Relaxed structures: P4/mmm CoPt(001) on Pnma Cr3C2(001)

2 cells of CoPt(001) on 1 of Cr3C2(001), with [100] along [010]; the film is strained by +4.4% and +1.7% in the plane and −3.3% along its normal. The learned potential PET-MAD placed the film on the substrate, for up to three pairs of terminations. DFT then relaxed up to 6 Å on each side of the interface, with the rest of the substrate held and the rest of the film rigid, and the same atoms of each slab alone.

The interface (8 C, 8 Co, 12 Cr and 8 Pt atoms), relaxed in r2SCAN+rVV10:
36
Lattice="2.7898 0 0 0 5.4321 0 0 0 38.4" pbc="T T F"
C 2.088 3.154 7.198
Cr 0.694 1.8 7.359
Cr 0.695 4.395 7.741
C 2.09 0.463 7.929
Cr 2.092 2.804 9.287
Cr 0.694 0.763 9.503
C 0.697 4.19 9.732
C 2.091 1.323 10.866
Cr 2.09 4.733 11.086
Cr 0.695 2.659 11.464
C 0.696 4.885 12.632
Cr 2.09 1.004 12.912
Cr 2.09 3.731 13.467
C 0.695 2.17 13.75
Cr 0.696 5.387 14.914
Cr 2.091 2.033 15.291
C 2.088 4.052 15.553
C 0.695 1.48 16.655
Cr 0.695 3.488 16.823
Cr 2.085 0.148 17.13
Co 0.702 1.772 18.691
Co 0.699 4.397 18.925
Pt 2.098 0.408 20.487
Pt 2.093 3.045 20.561
Co 0.701 4.471 22.3
Co 0.693 1.704 22.352
Pt 2.094 0.367 24.114
Pt 2.094 3.083 24.114
Co 0.699 1.725 25.908
Co 0.699 4.441 25.908
Pt 2.094 0.367 27.702
Pt 2.094 3.083 27.702
Co 0.699 1.725 29.495
Co 0.699 4.441 29.495
Pt 2.094 0.367 31.289
Pt 2.094 3.083 31.289

The slab of Pnma Cr3C2(001) alone (8 C and 12 Cr atoms), relaxed in r2SCAN+rVV10:
20
Lattice="2.7898 0 0 0 5.4321 0 0 0 23.04" pbc="T T F"
C 2.088 3.154 6.652
Cr 0.694 1.8 6.812
Cr 0.695 4.395 7.194
C 2.09 0.463 7.382
Cr 2.092 2.804 8.74
Cr 0.694 0.763 8.957
C 0.697 4.19 9.186
C 2.091 1.323 10.319
Cr 2.09 4.733 10.54
Cr 0.695 2.659 10.918
C 0.696 4.914 12.064
Cr 2.09 1.034 12.337
Cr 2.09 3.76 12.88
C 0.695 2.198 13.145
Cr 0.696 5.379 14.341
Cr 2.09 2.037 14.67
C 2.091 4.019 14.933
C 0.696 1.403 15.97
Cr 0.696 3.451 16.183
Cr 2.091 0.078 16.371

The strained slab of P4/mmm CoPt(001) alone (8 Co and 8 Pt atoms), relaxed in r2SCAN+rVV10:
16
Lattice="2.7898 0 0 0 5.4321 0 0 0 25.6" pbc="T T F"
Co 0.699 1.716 6.577
Co 0.699 4.433 6.577
Pt 2.094 0.358 8.322
Pt 2.094 3.075 8.322
Co 0.699 1.717 10.103
Co 0.699 4.433 10.103
Pt 2.094 0.358 11.903
Pt 2.094 3.075 11.903
Co 0.699 1.716 13.697
Co 0.699 4.433 13.697
Pt 2.094 0.358 15.491
Pt 2.094 3.075 15.491
Co 0.699 1.716 17.284
Co 0.699 4.433 17.284
Pt 2.094 0.358 19.078
Pt 2.094 3.075 19.078

The interface (8 C, 8 Co, 12 Cr and 8 Pt atoms), relaxed in r2SCAN+rVV10:
36
Lattice="2.7898 0 0 0 5.4321 0 0 0 38.4" pbc="T T F"
C 2.088 3.154 7.058
Cr 0.694 1.8 7.219
Cr 0.695 4.395 7.6
C 2.09 0.463 7.788
Cr 2.092 2.804 9.146
Cr 0.694 0.763 9.363
C 0.697 4.19 9.592
C 2.091 1.323 10.725
Cr 2.09 4.733 10.946
Cr 0.695 2.659 11.324
C 0.695 4.892 12.489
Cr 2.09 1.009 12.768
Cr 2.09 3.735 13.321
C 0.695 2.185 13.582
Cr 0.695 5.354 14.75
Cr 2.09 2.037 15.131
C 2.09 4.048 15.427
C 0.696 1.411 16.403
Cr 0.694 3.477 16.72
Cr 2.091 0.172 16.999
Pt 0.696 1.792 18.7
Pt 0.699 4.493 19.066
Co 2.095 0.571 20.608
Co 2.095 2.969 20.607
Pt 0.687 4.485 22.309
Pt 0.711 1.777 22.447
Co 2.092 0.412 24.17
Co 2.092 3.128 24.17
Pt 0.697 1.77 25.964
Pt 0.697 4.486 25.964
Co 2.092 0.412 27.758
Co 2.092 3.128 27.758
Pt 0.697 1.77 29.551
Pt 0.697 4.486 29.551
Co 2.092 0.412 31.345
Co 2.092 3.128 31.345

The strained slab of P4/mmm CoPt(001) alone (8 Co and 8 Pt atoms), relaxed in r2SCAN+rVV10:
16
Lattice="2.7898 0 0 0 5.4321 0 0 0 25.6" pbc="T T F"
Pt 0.698 1.777 6.595
Pt 0.698 4.493 6.595
Co 2.092 0.418 8.289
Co 2.092 3.134 8.289
Pt 0.699 1.773 10.154
Pt 0.699 4.489 10.154
Co 2.093 0.419 11.903
Co 2.093 3.135 11.903
Pt 0.698 1.777 13.697
Pt 0.698 4.493 13.697
Co 2.093 0.419 15.491
Co 2.093 3.135 15.491
Pt 0.698 1.777 17.284
Pt 0.698 4.493 17.284
Co 2.093 0.419 19.078
Co 2.093 3.135 19.078

The interface (8 C, 8 Co, 12 Cr and 8 Pt atoms), relaxed in r2SCAN+rVV10:
36
Lattice="2.7898 0 0 0 5.4321 0 0 0 38.4" pbc="T T F"
Cr 0.7 5.384 7.244
Cr 2.088 1.985 7.42
C 2.094 4.061 7.67
C 0.695 1.438 8.699
Cr 0.698 3.42 8.912
Cr 2.093 0.064 9.3
C 2.093 3.276 10.479
Cr 0.698 1.73 10.746
Cr 0.697 4.431 11.284
C 2.093 0.556 11.55
Cr 2.093 2.811 12.74
Cr 0.698 0.711 13.107
C 0.698 4.136 13.347
C 2.093 1.279 14.443
Cr 2.094 4.706 14.706
Cr 0.698 2.617 14.933
C 0.699 4.882 16.249
Cr 2.094 0.926 16.611
C 0.699 2.259 16.872
Cr 2.094 3.628 17.007
Co 0.699 5.08 18.528
Co 0.698 2.226 18.711
Pt 2.096 3.673 20.3
Pt 2.093 0.91 20.403
Co 0.699 2.314 22.128
Co 0.699 4.981 22.181
Pt 2.097 0.929 23.944
Pt 2.097 3.645 23.944
Co 0.702 2.287 25.738
Co 0.702 5.003 25.738
Pt 2.097 0.929 27.531
Pt 2.097 3.645 27.531
Co 0.702 2.287 29.325
Co 0.702 5.003 29.325
Pt 2.097 0.929 31.119
Pt 2.097 3.645 31.119

The slab of Pnma Cr3C2(001) alone (8 C and 12 Cr atoms), relaxed in r2SCAN+rVV10:
20
Lattice="2.7898 0 0 0 5.4321 0 0 0 23.04" pbc="T T F"
Cr 0.7 5.384 6.657
Cr 2.088 1.985 6.832
C 2.094 4.061 7.082
C 0.695 1.438 8.112
Cr 0.698 3.42 8.324
Cr 2.093 0.064 8.712
C 2.093 3.276 9.891
Cr 0.698 1.73 10.158
Cr 0.697 4.431 10.697
C 2.093 0.556 10.962
Cr 2.092 2.802 12.121
Cr 0.698 0.738 12.491
C 0.698 4.15 12.715
C 2.092 1.286 13.826
Cr 2.093 4.704 14.082
Cr 0.698 2.65 14.273
C 0.698 5.05 15.636
Cr 2.092 1.099 15.843
Cr 2.093 3.692 16.198
C 0.698 2.354 16.34
